Relaxed surfaces of La3Lu2Al3O12 (Ia-3d)

Miller indices refer to the conventional cell with roughly a = 12.8 Å. A slab's termination, or an adsorbate's site, needn't be the most stable one. Unless it was free, the lattice is the bulk crystal's, which may come from another functional.

A (100) slab with Al2La10Lu4O22 beyond the crystal's formula (Al44La52Lu32O190), relaxed in r2SCAN:
318
Lattice="18.2452 0 0 0 18.2452 0 0 0 28.5413" pbc="T T F"
O 8.676 4.769 7.922
La 6.972 6.209 8.028
La 15.962 6.841 8.031
La 6.855 15.926 8.02
La 15.979 15.955 8.025
O 17.929 5.624 8.309
O 14.018 8.077 8.287
O 17.184 13.997 8.306
O 8.825 14.809 8.294
O 4.883 17.22 8.306
O 14.796 17.928 8.3
O 7.913 1.736 8.724
O 14.969 2.755 8.81
O 2.727 5.774 8.803
O 10.94 7.924 8.838
O 17.012 10.929 8.819
O 5.821 11.93 8.83
O 11.895 14.927 8.805
O 1.814 17.007 8.808
Al 8.083 3.471 9.028
O 6.404 4.095 9.057
O 11.102 0.672 9.184
O 0.757 1.963 9.232
O 11.797 3.829 9.228
O 1.939 9.839 9.226
O 9.777 11.023 9.189
O 12.979 11.716 9.203
O 2.604 12.997 9.226
La 5.648 1.089 9.369
Al 14.964 1.073 9.417
La 17.212 3.402 9.448
La 10.401 5.655 9.398
Al 1.061 5.806 9.431
Al 12.626 7.901 9.407
Al 5.842 10.212 9.372
La 14.758 10.285 9.433
La 8.065 12.513 9.439
Al 17.001 12.61 9.426
La 1.157 14.751 9.45
Al 10.217 14.932 9.42
Al 3.49 16.999 9.425
La 12.559 17.166 9.441
O 4.021 2.625 9.471
La 3.357 8.055 9.467
Lu 9.167 9.041 9.489
Lu 9.133 0.15 9.579
Lu 13.759 4.353 9.617
Lu 4.351 4.681 9.601
Lu 18.215 9.324 9.615
Lu 4.586 13.502 9.611
Lu 13.481 13.691 9.608
Lu 0.22 18.232 9.607
O 5.476 6.579 9.845
O 8.104 7.044 9.823
O 7.271 17.224 9.846
O 15.58 5.572 9.867
O 16.389 8.103 9.858
O 6.429 14.71 9.864
O 14.711 15.534 9.852
O 17.24 16.393 9.856
O 12.708 6.267 10.121
O 16.583 1.047 10.159
O 1.046 7.428 10.161
O 7.404 10.196 10.242
O 15.377 12.642 10.152
O 3.531 15.388 10.162
O 10.191 16.54 10.178
O 9.137 3.756 10.454
O 4.491 9.876 10.548
O 3.782 0.079 10.593
O 13.62 0.798 10.579
O 0.817 4.475 10.613
O 12.909 9.219 10.589
O 0.09 12.888 10.598
O 9.927 13.584 10.567
La 11.374 11.308 10.843
La 11.426 2.263 10.861
La 2.282 11.409 10.899
La 2.299 2.294 10.957
Al 6.781 6.841 11.048
Al 15.978 6.842 11.087
Al 6.865 15.966 11.082
Al 15.974 15.964 11.077
O 0.894 0.126 11.547
O 9.237 0.873 11.504
O 13.58 3.677 11.549
O 9.924 9.183 11.455
O 4.443 12.811 11.544
O 12.806 13.559 11.541
O 3.769 4.489 11.603
O 0.124 9.998 11.551
O 6.305 1.205 11.866
O 10.244 6.295 11.921
O 15.444 10.235 11.945
O 12.581 16.495 11.944
O 16.51 3.444 11.958
O 3.443 7.378 11.995
O 7.378 12.599 11.957
O 1.122 15.439 11.958
O 7.073 5.46 12.15
O 17.296 6.496 12.216
O 14.657 7.186 12.211
O 6.508 8.136 12.226
O 16.322 14.651 12.208
O 8.178 15.621 12.212
O 5.555 16.337 12.213
O 15.625 17.283 12.206
Lu 9.069 4.533 12.491
Lu 13.694 0.036 12.638
La 12.528 5.668 12.641
Lu 13.655 9.119 12.64
Lu 4.578 9.168 12.643
La 8.018 10.264 12.642
La 14.786 12.529 12.649
Lu 9.183 13.675 12.63
Lu 4.546 18.242 12.638
La 17.14 1.142 12.658
Al 7.923 1.165 12.659
Al 14.889 3.41 12.718
Lu 0.045 4.569 12.664
Al 10.255 7.926 12.666
La 1.159 8.022 12.68
Al 17.057 10.275 12.717
Al 5.76 12.539 12.713
Lu 0 13.644 12.654
La 3.413 14.789 12.661
Al 12.539 14.874 12.705
Al 1.165 17.059 12.717
La 10.271 17.138 12.655
La 5.578 3.402 12.826
Al 3.434 5.777 12.783
O 11.004 3.592 13.039
O 11.752 0.95 13.077
O 2.635 10.083 13.109
O 12.734 11.046 13.101
O 10.087 11.73 13.079
O 1.939 12.732 13.123
O 3.615 1.929 13.16
O 0.979 2.641 13.15
O 7.945 2.813 13.345
O 11.91 7.963 13.335
O 14.856 1.757 13.376
O 1.77 5.722 13.414
O 5.726 10.889 13.366
O 17.082 11.924 13.379
O 10.891 14.859 13.376
O 2.823 17.095 13.368
O 8.967 8.295 13.85
O 13.856 14.511 13.85
O 8.275 18.12 13.84
O 14.512 4.729 13.851
O 17.422 8.957 13.859
O 5.375 13.854 13.86
O 18.092 17.426 13.858
O 4.723 5.385 13.965
Al 11.395 2.288 14.214
Al 2.289 2.288 14.327
La 6.842 6.837 14.271
La 15.965 6.843 14.271
Al 2.279 11.399 14.286
Al 11.405 11.399 14.256
La 6.842 15.942 14.271
La 15.965 15.956 14.271
O 8.961 5.385 14.577
O 17.417 4.729 14.69
O 4.717 8.295 14.692
O 14.507 8.957 14.682
O 8.309 13.854 14.681
O 18.073 14.511 14.692
O 13.837 17.426 14.683
O 5.409 18.12 14.701
O 11.914 5.722 15.128
O 17.073 1.757 15.165
O 5.739 2.813 15.196
O 1.774 7.963 15.206
O 7.958 10.889 15.176
O 14.847 11.924 15.163
O 2.793 14.859 15.165
O 10.861 17.095 15.173
O 10.069 1.929 15.381
O 12.705 2.641 15.391
O 11.049 10.083 15.433
O 0.95 11.046 15.44
O 11.745 12.732 15.418
O 1.931 0.95 15.464
O 2.68 3.592 15.502
O 3.597 11.73 15.462
La 8.106 3.402 15.715
Al 17.041 3.41 15.823
Al 10.25 5.777 15.758
Al 14.873 10.275 15.825
Al 7.924 12.539 15.829
Al 1.145 14.874 15.837
Al 12.519 17.059 15.825
Lu 18.235 0.036 15.903
La 14.789 1.142 15.883
Al 5.761 1.165 15.882
Lu 13.639 4.569 15.878
La 1.155 5.668 15.9
Al 3.429 7.926 15.876
La 12.525 8.022 15.861
Lu 0.029 9.119 15.902
Lu 9.105 9.168 15.899
La 5.666 10.264 15.899
La 17.143 12.529 15.893
Lu 13.684 13.644 15.887
Lu 4.5 13.675 15.911
La 10.271 14.789 15.88
La 3.413 17.138 15.886
Lu 9.138 18.242 15.904
Lu 4.615 4.533 16.05
O 14.633 6.496 16.325
O 17.272 7.186 16.331
O 7.176 8.136 16.316
O 15.607 14.651 16.333
O 5.506 15.621 16.329
O 8.129 16.337 16.328
O 16.304 17.283 16.335
O 6.611 5.46 16.391
O 10.241 7.378 16.546
O 15.419 3.444 16.584
O 3.44 6.295 16.62
O 16.485 10.235 16.597
O 6.306 12.599 16.584
O 12.562 15.439 16.584
O 1.103 16.495 16.598
O 7.379 1.205 16.675
O 9.915 4.489 16.938
O 12.79 0.126 16.994
O 4.447 0.873 17.037
O 0.103 3.677 16.993
O 13.56 9.998 16.991
O 9.24 12.811 16.997
O 0.878 13.559 17.001
O 3.759 9.183 17.086
Al 6.903 6.841 17.494
Al 15.951 6.842 17.454
Al 6.819 15.966 17.46
Al 15.955 15.964 17.464
La 11.384 2.294 17.584
La 11.402 11.409 17.642
La 2.257 2.263 17.68
La 2.31 11.308 17.698
O 9.901 0.079 17.948
O 12.867 4.475 17.929
O 13.593 12.888 17.944
O 0.064 0.798 17.962
O 0.775 9.219 17.952
O 9.193 9.876 17.994
O 3.757 13.584 17.975
O 4.546 3.756 18.087
O 6.28 10.196 18.3
O 15.346 1.047 18.383
O 0.976 6.267 18.42
O 12.638 7.428 18.381
O 16.552 12.642 18.389
O 10.153 15.388 18.379
O 3.493 16.54 18.363
O 16.349 5.572 18.674
O 8.208 6.579 18.696
O 5.58 7.044 18.719
O 15.54 8.103 18.683
O 7.255 14.71 18.677
O 17.218 15.534 18.689
O 14.689 16.393 18.686
O 6.413 17.224 18.695
Lu 18.17 4.353 18.925
Lu 9.333 4.681 18.94
Lu 13.714 9.324 18.926
Lu 9.098 13.502 18.93
Lu 0.203 13.691 18.933
Lu 13.464 18.232 18.934
Lu 4.551 0.15 18.963
Al 16.965 1.073 19.125
O 9.663 2.625 19.07
La 14.717 3.402 19.093
La 3.283 5.655 19.144
Al 12.623 5.806 19.11
Al 1.057 7.901 19.134
La 10.327 8.055 19.074
Lu 4.517 9.041 19.052
La 17.171 10.285 19.108
La 5.619 12.513 19.103
Al 14.928 12.61 19.115
La 12.527 14.751 19.092
Al 3.467 14.932 19.122
Al 10.194 16.999 19.116
La 1.125 17.166 19.1
La 8.036 1.089 19.172
Al 7.842 10.212 19.169
O 12.927 1.963 19.309
O 1.887 3.829 19.314
O 11.745 9.839 19.315
O 0.704 11.716 19.338
O 11.08 12.997 19.315
O 2.582 0.672 19.357
O 3.907 11.023 19.352
Al 5.601 3.471 19.513
O 7.28 4.095 19.484
O 16.96 2.755 19.731
O 10.957 5.774 19.738
O 2.744 7.924 19.703
O 14.917 10.929 19.723
O 7.863 11.93 19.711
O 1.789 14.927 19.737
O 11.87 17.007 19.733
O 5.771 1.736 19.817
O 14 5.624 20.233
O 14.745 13.997 20.235
O 4.859 14.809 20.247
O 8.801 17.22 20.236
O 17.133 17.928 20.241
O 17.911 8.077 20.254
La 6.712 6.209 20.513
La 15.967 6.841 20.51
La 6.829 15.926 20.521
La 15.95 15.955 20.517
O 5.008 4.769 20.62

A (100) slab with AlLa5Lu2O10 beyond the crystal's formula (Al46La50Lu32O190, net moment 4 μB), relaxed in r2SCAN:
318
Lattice="18.2452 0 0 0 18.2452 0 0 0 28.5413" pbc="T T F"
La 6.865 6.798 7.963
La 15.944 6.878 7.964
La 6.827 15.956 7.998
O 18.214 13.044 8.089
O 8.1 4.854 8.313
O 17.986 5.67 8.332
O 13.981 8.122 8.311
O 8.769 14.747 8.295
O 4.854 17.102 8.314
O 5.515 8.799 8.359
Al 1.312 11.99 8.367
O 7.902 1.769 8.807
O 14.919 2.844 8.842
O 2.8 5.776 8.83
O 10.922 7.906 8.833
O 5.721 11.876 8.832
O 11.843 14.877 8.803
O 1.786 17.074 8.846
O 1.605 10.374 8.859
O 16.969 10.782 8.901
O 2.631 12.941 8.889
O 11.086 0.669 9.223
O 0.617 1.966 9.236
O 3.877 2.551 9.2
O 11.724 3.917 9.215
O 9.763 11.079 9.165
O 13.074 11.803 9.209
La 5.648 1.129 9.447
Al 7.905 3.458 9.409
La 17.241 3.564 9.369
La 10.231 5.664 9.434
Al 1.132 5.851 9.425
Al 12.593 7.914 9.421
Al 5.734 10.196 9.441
La 14.727 10.247 9.361
Al 17.155 12.436 9.446
La 8.016 12.502 9.421
Al 10.17 14.89 9.401
Al 3.467 16.989 9.433
Lu 4.453 4.537 9.499
Lu 13.703 4.544 9.47
La 3.585 7.897 9.494
Lu 9.239 9.072 9.498
Lu 13.648 13.837 9.49
La 1.044 14.956 9.523
La 12.466 17.049 9.531
Lu 0.049 18.191 9.547
Lu 9.11 0.168 9.598
Lu 18.166 9.189 9.604
Lu 4.556 13.498 9.601
O 6.361 14.686 9.842
O 7.262 17.197 9.84
Al 14.887 1.553 9.947
O 15.607 5.58 9.912
O 5.541 6.443 9.936
O 8.097 7.216 9.91
O 16.342 8.113 9.939
O 14.532 15.789 9.918
O 17.356 16.251 9.933
O 15.556 12.84 9.974
O 1.201 7.513 10.122
O 3.414 15.335 10.149
O 16.474 1.023 10.238
O 6.288 3.475 10.154
O 12.645 6.32 10.201
O 7.354 10.17 10.17
O 10.162 16.505 10.165
O 3.78 0.061 10.6
O 13.538 0.757 10.595
O 9.226 3.734 10.598
O 0.819 4.528 10.603
O 12.879 9.261 10.577
O 4.345 9.928 10.616
O 0.239 12.76 10.646
O 9.876 13.566 10.567
La 2.27 2.251 10.846
La 11.396 2.315 10.848
La 11.423 11.447 10.765
Al 15.939 15.983 10.975
Al 6.843 6.822 11.099
Al 15.973 6.834 11.107
Al 6.818 15.947 11.069
La 2.311 11.341 11.21
O 13.657 3.649 11.41
O 12.883 13.618 11.445
O 0.834 0.086 11.485
O 9.232 0.847 11.535
O 3.725 4.437 11.475
O 9.951 9.216 11.467
O 4.381 12.802 11.539
O 0.176 9.94 11.551
O 6.315 1.088 11.941
O 16.516 3.434 11.93
O 10.244 6.285 11.949
O 15.463 10.28 11.921
O 7.332 12.574 11.929
O 3.455 7.358 11.979
O 1.136 15.407 11.996
O 12.515 16.507 11.982
O 7.199 5.504 12.234
O 17.318 6.502 12.236
O 14.658 7.196 12.243
O 6.474 8.146 12.233
O 16.316 14.642 12.182
O 8.131 15.6 12.201
O 5.499 16.292 12.202
O 15.62 17.271 12.23
Lu 4.523 0.01 12.648
La 5.679 3.412 12.628
La 12.548 5.665 12.605
Al 10.275 7.93 12.647
Lu 13.662 9.144 12.607
La 8.011 10.248 12.6
La 14.815 12.568 12.586
Lu 9.138 13.671 12.617
Al 7.929 1.139 12.709
La 17.162 1.137 12.677
Al 14.89 3.423 12.677
Lu 0.048 4.54 12.66
Lu 9.135 4.5 12.652
Al 3.422 5.707 12.682
La 1.145 7.958 12.724
Lu 4.581 9.113 12.71
Al 17.075 10.272 12.706
Al 5.73 12.52 12.71
Lu 18.222 13.657 12.684
La 3.418 14.819 12.702
Al 12.531 14.855 12.666
Al 1.146 17.058 12.683
La 10.258 17.139 12.665
Lu 13.68 18.236 12.683
O 12.743 11.091 13.026
O 10.062 11.735 13.032
O 11.744 0.94 13.106
O 3.6 1.933 13.102
O 0.954 2.601 13.104
O 11.091 3.595 13.09
O 2.626 10.08 13.198
O 1.944 12.692 13.168
O 14.847 1.758 13.318
O 11.929 7.962 13.331
O 10.879 14.813 13.347
O 7.963 2.78 13.375
O 1.779 5.696 13.376
O 5.704 10.874 13.366
O 17.098 11.92 13.378
O 2.793 17.086 13.367
O 14.495 4.71 13.831
O 4.726 5.351 13.841
O 8.97 8.288 13.818
O 13.833 14.488 13.833
O 18.095 17.41 13.847
O 17.431 8.972 13.869
O 5.372 13.833 13.856
O 8.288 18.064 13.858
Al 11.403 11.404 14.148
Al 2.279 2.269 14.276
Al 11.405 2.269 14.265
La 6.842 6.799 14.271
La 15.965 6.852 14.271
La 6.842 15.964 14.271
La 15.965 15.959 14.271
Al 2.28 11.404 14.394
O 17.434 4.71 14.711
O 8.958 5.351 14.7
O 4.713 8.288 14.723
O 14.498 8.972 14.672
O 8.312 13.833 14.685
O 18.096 14.488 14.708
O 13.834 17.41 14.694
O 5.395 18.064 14.683
O 17.082 1.758 15.223
O 5.721 2.78 15.166
O 11.905 5.696 15.165
O 1.754 7.962 15.211
O 7.98 10.874 15.176
O 14.831 11.92 15.164
O 2.804 14.813 15.194
O 10.89 17.086 15.174
O 11.058 10.08 15.344
O 1.94 0.94 15.435
O 10.084 1.933 15.439
O 12.73 2.601 15.438
O 11.74 12.692 15.373
O 2.593 3.595 15.451
O 0.941 11.091 15.515
O 3.622 11.735 15.509
Al 5.754 1.139 15.833
La 12.539 7.958 15.818
Lu 9.103 9.113 15.832
Al 14.854 10.272 15.835
Al 7.954 12.52 15.831
La 10.266 14.819 15.839
Lu 9.161 0.01 15.893
La 14.767 1.137 15.864
La 8.005 3.412 15.913
Al 17.039 3.423 15.865
Lu 4.549 4.5 15.89
Lu 13.636 4.54 15.882
La 1.136 5.665 15.937
Al 10.262 5.707 15.859
Al 3.409 7.93 15.894
Lu 0.022 9.144 15.934
La 5.673 10.248 15.941
Lu 4.546 13.671 15.924
Lu 13.707 13.657 15.857
Al 1.153 14.855 15.875
La 3.426 17.139 15.876
Al 12.537 17.058 15.858
Lu 0.004 18.236 15.858
La 17.114 12.568 15.955
O 6.485 5.504 16.308
O 14.611 6.502 16.305
O 17.271 7.196 16.298
O 7.209 8.146 16.309
O 5.553 15.6 16.34
O 8.185 16.292 16.34
O 16.309 17.271 16.311
O 15.614 14.642 16.36
O 12.547 15.407 16.545
O 7.369 1.088 16.6
O 15.413 3.434 16.611
O 3.44 6.285 16.592
O 10.229 7.358 16.563
O 16.466 10.28 16.621
O 6.352 12.574 16.612
O 1.169 16.507 16.559
O 4.452 0.847 17.006
O 13.507 9.94 16.99
O 9.303 12.802 17.002
O 12.85 0.086 17.056
O 0.027 3.649 17.131
O 9.959 4.437 17.066
O 3.733 9.216 17.074
O 0.801 13.618 17.097
La 11.373 11.341 17.332
Al 6.841 6.822 17.442
Al 15.956 6.834 17.434
Al 6.866 15.947 17.472
Al 15.99 15.983 17.566
La 2.288 2.315 17.693
La 11.414 2.251 17.696
La 2.261 11.447 17.776
O 9.904 0.061 17.941
O 0.146 0.757 17.946
O 4.458 3.734 17.944
O 12.865 4.528 17.938
O 9.339 9.928 17.926
O 13.445 12.76 17.895
O 0.805 9.261 17.965
O 3.808 13.566 17.974
O 15.455 1.023 18.303
O 1.039 6.32 18.34
O 7.396 3.475 18.387
O 12.483 7.513 18.42
O 6.33 10.17 18.371
O 10.27 15.335 18.392
O 3.522 16.505 18.376
Al 17.042 1.553 18.594
O 16.322 5.58 18.629
O 8.142 6.443 18.605
O 5.587 7.216 18.631
O 15.587 8.113 18.603
O 16.373 12.84 18.568
O 17.397 15.789 18.624
O 14.573 16.251 18.609
O 7.323 14.686 18.699
O 6.422 17.197 18.702
Lu 4.574 0.168 18.943
Lu 13.763 9.189 18.937
Lu 9.128 13.498 18.94
Lu 9.231 4.537 19.043
La 10.099 7.897 19.047
Lu 4.444 9.072 19.043
La 12.64 14.956 19.018
La 1.217 17.049 19.01
Lu 13.635 18.191 18.994
La 8.036 1.129 19.094
Al 5.779 3.458 19.132
Lu 18.226 4.544 19.071
La 3.453 5.664 19.108
Al 12.552 5.851 19.116
Al 1.091 7.914 19.12
Al 7.95 10.196 19.1
Al 14.774 12.436 19.095
La 5.668 12.502 19.12
Lu 0.036 13.837 19.052
Al 3.514 14.89 19.14
Al 10.217 16.989 19.108
La 14.688 3.564 19.172
La 17.202 10.247 19.18
O 2.598 0.669 19.319
O 13.066 1.966 19.305
O 9.807 2.551 19.341
O 1.96 3.917 19.326
O 0.61 11.803 19.333
O 3.921 11.079 19.376
O 14.96 10.782 19.64
O 5.782 1.769 19.734
O 17.01 2.844 19.699
O 10.884 5.776 19.711
O 2.762 7.906 19.709
O 12.079 10.374 19.682
O 7.963 11.876 19.709
O 11.053 12.941 19.652
O 1.84 14.877 19.738
O 11.897 17.074 19.696
O 5.584 4.854 20.228
O 13.943 5.67 20.209
O 17.948 8.122 20.231
O 8.169 8.799 20.182
Al 12.372 11.99 20.174
O 4.915 14.747 20.247
O 8.83 17.102 20.227
O 13.715 13.044 20.452
La 6.857 15.956 20.543
La 6.819 6.798 20.579
La 15.985 6.878 20.578

A (100) slab with Al2La10Lu4O26 beyond the crystal's formula (Al44La52Lu32O194), relaxed in r2SCAN:
322
Lattice="18.2452 0 0 0 18.2452 0 0 0 29.4097" pbc="T T F"
O 5.309 14.354 7.879
La 6.668 15.862 8.321
La 15.951 15.968 8.444
La 6.845 6.819 8.452
La 15.971 6.857 8.458
O 8.056 4.865 8.735
O 17.926 5.642 8.735
O 13.996 8.041 8.741
O 17.133 14.001 8.72
O 4.822 17.386 8.75
O 14.756 17.937 8.735
O 5.655 8.773 8.757
O 8.824 14.699 8.778
O 14.914 2.767 9.244
O 2.755 5.793 9.249
O 16.998 10.927 9.242
O 1.763 17.043 9.24
O 7.9 1.794 9.268
O 10.919 7.886 9.252
O 5.797 11.804 9.348
O 11.888 14.913 9.266
O 11.048 0.659 9.635
O 11.718 3.854 9.642
O 1.977 9.832 9.638
O 2.585 13.015 9.624
O 0.681 1.97 9.654
O 3.854 2.607 9.657
O 9.784 11.088 9.664
O 12.976 11.723 9.657
Lu 4.618 13.584 9.733
Al 16.989 12.613 9.844
La 1.144 14.768 9.844
Al 3.451 17.062 9.83
La 5.644 1.111 9.881
Al 14.918 1.084 9.85
La 17.166 3.426 9.889
Al 7.878 3.475 9.856
La 10.268 5.629 9.882
Al 1.071 5.815 9.852
Al 12.603 7.873 9.856
La 3.406 8.043 9.877
Al 5.822 10.137 9.903
La 14.749 10.27 9.892
La 8 12.611 9.872
Al 10.202 14.906 9.877
La 12.529 17.163 9.886
Lu 9.053 0.121 10.019
Lu 13.695 4.369 10.034
Lu 4.365 4.577 10.039
Lu 9.309 9.104 10.042
Lu 18.24 9.347 10.04
Lu 13.496 13.699 10.046
Lu 0.162 18.238 10.038
O 15.534 5.59 10.285
O 5.58 6.407 10.289
O 8.111 7.253 10.286
O 16.4 8.117 10.288
O 14.695 15.542 10.284
O 17.214 16.392 10.276
O 7.208 17.252 10.321
O 6.457 14.658 10.406
O 3.512 15.424 10.528
O 16.532 1.059 10.598
O 6.255 3.536 10.587
O 12.63 6.25 10.587
O 1.045 7.443 10.576
O 7.432 10.107 10.645
O 15.373 12.633 10.594
O 10.17 16.528 10.614
O 13.577 0.797 11.015
O 9.211 3.766 11.028
O 0.787 4.488 11.027
O 12.887 9.205 11.027
O 4.467 9.863 11.042
O 0.086 12.907 10.997
O 3.71 0.113 11.058
O 9.941 13.582 11.064
La 2.281 2.271 11.348
La 11.364 2.262 11.318
La 2.389 11.437 11.309
La 11.379 11.422 11.352
Al 6.844 6.832 11.513
Al 15.965 6.852 11.512
Al 6.853 15.972 11.518
Al 15.961 15.964 11.509
O 9.227 0.853 11.947
O 4.467 12.849 11.869
O 0.849 0.117 11.971
O 13.563 3.686 11.966
O 3.681 4.437 11.971
O 10.003 9.246 11.971
O 0.128 10.008 11.975
O 12.819 13.568 11.982
O 6.303 1.127 12.397
O 16.492 3.454 12.382
O 10.235 6.314 12.376
O 3.442 7.359 12.379
O 15.435 10.235 12.383
O 7.401 12.558 12.39
O 1.119 15.437 12.354
O 12.576 16.488 12.386
O 7.195 5.517 12.642
O 17.28 6.496 12.641
O 14.648 7.2 12.64
O 6.487 8.14 12.648
O 16.318 14.649 12.637
O 15.611 17.281 12.639
O 8.172 15.626 12.673
O 5.528 16.336 12.658
La 3.469 14.801 12.983
Lu 4.518 0.007 13.089
Lu 13.678 0.038 13.078
Al 7.932 1.149 13.133
La 17.132 1.147 13.096
La 5.676 3.41 13.087
Al 14.871 3.412 13.14
Lu 9.123 4.523 13.084
Lu 0.036 4.566 13.085
Al 3.405 5.745 13.145
La 12.536 5.673 13.085
Al 10.273 7.932 13.139
La 1.151 8.02 13.082
Lu 4.564 9.141 13.096
Lu 13.639 9.127 13.085
La 8.011 10.286 13.1
Al 17.06 10.278 13.14
Al 5.742 12.542 13.067
La 14.797 12.539 13.1
Lu 0.019 13.643 13.058
Lu 9.161 13.688 13.119
Al 1.153 17.047 13.137
La 10.262 17.117 13.104
Al 12.531 14.872 13.162
O 11.744 0.961 13.528
O 0.95 2.627 13.549
O 11.063 3.609 13.528
O 2.631 10.065 13.538
O 1.952 12.716 13.504
O 3.6 1.947 13.551
O 12.726 11.063 13.553
O 10.081 11.745 13.558
O 14.845 1.762 13.804
O 7.965 2.799 13.802
O 1.758 5.723 13.813
O 11.921 7.958 13.808
O 5.716 10.892 13.769
O 17.084 11.929 13.802
O 10.889 14.845 13.831
O 2.799 17.085 13.799
O 5.379 13.842 14.245
O 14.507 4.73 14.283
O 4.723 5.381 14.287
O 8.954 8.289 14.28
O 17.423 8.961 14.286
O 13.85 14.502 14.304
O 18.084 17.419 14.29
O 8.304 18.091 14.285
Al 2.277 2.285 14.716
Al 11.407 2.285 14.694
La 6.842 6.835 14.705
La 15.965 6.851 14.705
Al 2.281 11.402 14.684
Al 11.403 11.402 14.725
La 6.842 15.97 14.705
La 15.965 15.958 14.705
O 17.422 4.73 15.126
O 8.961 5.381 15.122
O 4.729 8.289 15.129
O 14.506 8.961 15.124
O 18.079 14.502 15.106
O 13.845 17.419 15.119
O 5.38 18.091 15.124
O 8.305 13.842 15.165
O 17.084 1.762 15.605
O 5.719 2.799 15.608
O 11.926 5.723 15.596
O 1.763 7.958 15.602
O 7.968 10.892 15.641
O 14.845 11.929 15.607
O 2.795 14.845 15.579
O 10.885 17.085 15.611
O 1.94 0.961 15.882
O 10.084 1.947 15.858
O 12.734 2.627 15.86
O 2.621 3.609 15.881
O 11.053 10.065 15.872
O 0.957 11.063 15.856
O 3.602 11.745 15.852
O 11.731 12.716 15.906
Al 1.153 14.872 16.248
Lu 0.005 0.038 16.331
Lu 9.166 0.007 16.321
Al 5.751 1.149 16.277
La 14.797 1.147 16.314
La 8.008 3.41 16.323
Al 17.058 3.412 16.27
Lu 4.56 4.523 16.325
Lu 13.648 4.566 16.325
La 1.148 5.673 16.324
Al 10.279 5.745 16.264
Al 3.411 7.932 16.27
La 12.533 8.02 16.327
Lu 0.044 9.127 16.325
Lu 9.12 9.141 16.314
La 5.672 10.286 16.31
Al 14.869 10.278 16.27
Al 7.942 12.542 16.343
La 17.132 12.539 16.31
Lu 4.523 13.688 16.291
Al 12.531 17.047 16.272
La 3.422 17.117 16.305
Lu 13.665 13.643 16.351
La 10.215 14.801 16.427
O 5.512 15.626 16.737
O 6.489 5.517 16.768
O 14.649 6.496 16.769
O 17.281 7.2 16.77
O 7.197 8.14 16.762
O 15.611 14.649 16.773
O 8.156 16.336 16.751
O 16.318 17.281 16.771
O 7.381 1.127 17.013
O 15.437 3.454 17.028
O 3.449 6.314 17.034
O 10.242 7.359 17.031
O 16.494 10.235 17.026
O 6.283 12.558 17.02
O 1.108 16.488 17.024
O 12.565 15.437 17.056
O 12.834 0.117 17.439
O 0.121 3.686 17.443
O 10.003 4.437 17.438
O 3.68 9.246 17.438
O 13.556 10.008 17.435
O 0.864 13.568 17.428
O 4.457 0.853 17.463
O 9.217 12.849 17.541
Al 6.84 6.832 17.897
Al 15.964 6.852 17.898
Al 6.831 15.972 17.891
Al 15.968 15.964 17.901
La 2.32 2.262 18.092
La 11.403 2.271 18.062
La 2.305 11.422 18.058
La 11.294 11.437 18.1
O 3.743 13.582 18.346
O 9.974 0.113 18.352
O 0.107 0.797 18.395
O 4.473 3.766 18.382
O 12.897 4.488 18.382
O 0.797 9.205 18.382
O 9.216 9.863 18.367
O 13.598 12.907 18.413
O 15.397 1.059 18.811
O 7.429 3.536 18.823
O 1.054 6.25 18.822
O 12.639 7.443 18.833
O 6.252 10.107 18.765
O 16.556 12.633 18.816
O 3.514 16.528 18.796
O 10.172 15.424 18.882
O 7.227 14.658 19.004
O 16.395 5.59 19.125
O 8.103 6.407 19.121
O 5.573 7.253 19.124
O 15.529 8.117 19.122
O 17.234 15.542 19.126
O 14.715 16.392 19.134
O 6.476 17.252 19.089
Lu 4.631 0.121 19.39
Lu 18.234 4.369 19.376
Lu 9.319 4.577 19.371
Lu 4.375 9.104 19.367
Lu 13.689 9.347 19.37
Lu 0.188 13.699 19.363
Lu 13.522 18.238 19.371
La 8.04 1.111 19.528
La 14.763 3.426 19.521
La 3.416 5.629 19.528
La 10.278 8.043 19.533
Al 7.862 10.137 19.506
La 17.18 10.27 19.518
La 5.684 12.611 19.538
Al 3.482 14.906 19.533
La 1.155 17.163 19.524
Al 17.011 1.084 19.559
Al 5.806 3.475 19.553
Al 12.613 5.815 19.557
Al 1.081 7.873 19.553
Al 14.94 12.613 19.566
La 12.54 14.768 19.566
Al 10.232 17.062 19.58
O 3.9 11.088 19.746
Lu 9.066 13.584 19.677
O 2.636 0.659 19.775
O 13.003 1.97 19.756
O 9.83 2.607 19.753
O 1.965 3.854 19.768
O 11.707 9.832 19.772
O 0.708 11.723 19.753
O 11.099 13.015 19.786
O 5.784 1.794 20.141
O 7.887 11.804 20.061
O 1.796 14.913 20.144
O 17.015 2.767 20.166
O 10.928 5.793 20.16
O 2.765 7.886 20.158
O 14.931 10.927 20.167
O 11.921 17.043 20.17
O 4.86 14.699 20.632
O 5.628 4.865 20.675
O 14.003 5.642 20.675
O 17.933 8.041 20.669
O 8.029 8.773 20.653
O 14.796 14.001 20.69
O 8.861 17.386 20.66
O 17.173 17.937 20.675
La 6.839 6.819 20.958
La 15.958 6.857 20.952
La 15.978 15.968 20.966
La 7.016 15.862 21.089
O 8.375 14.354 21.531
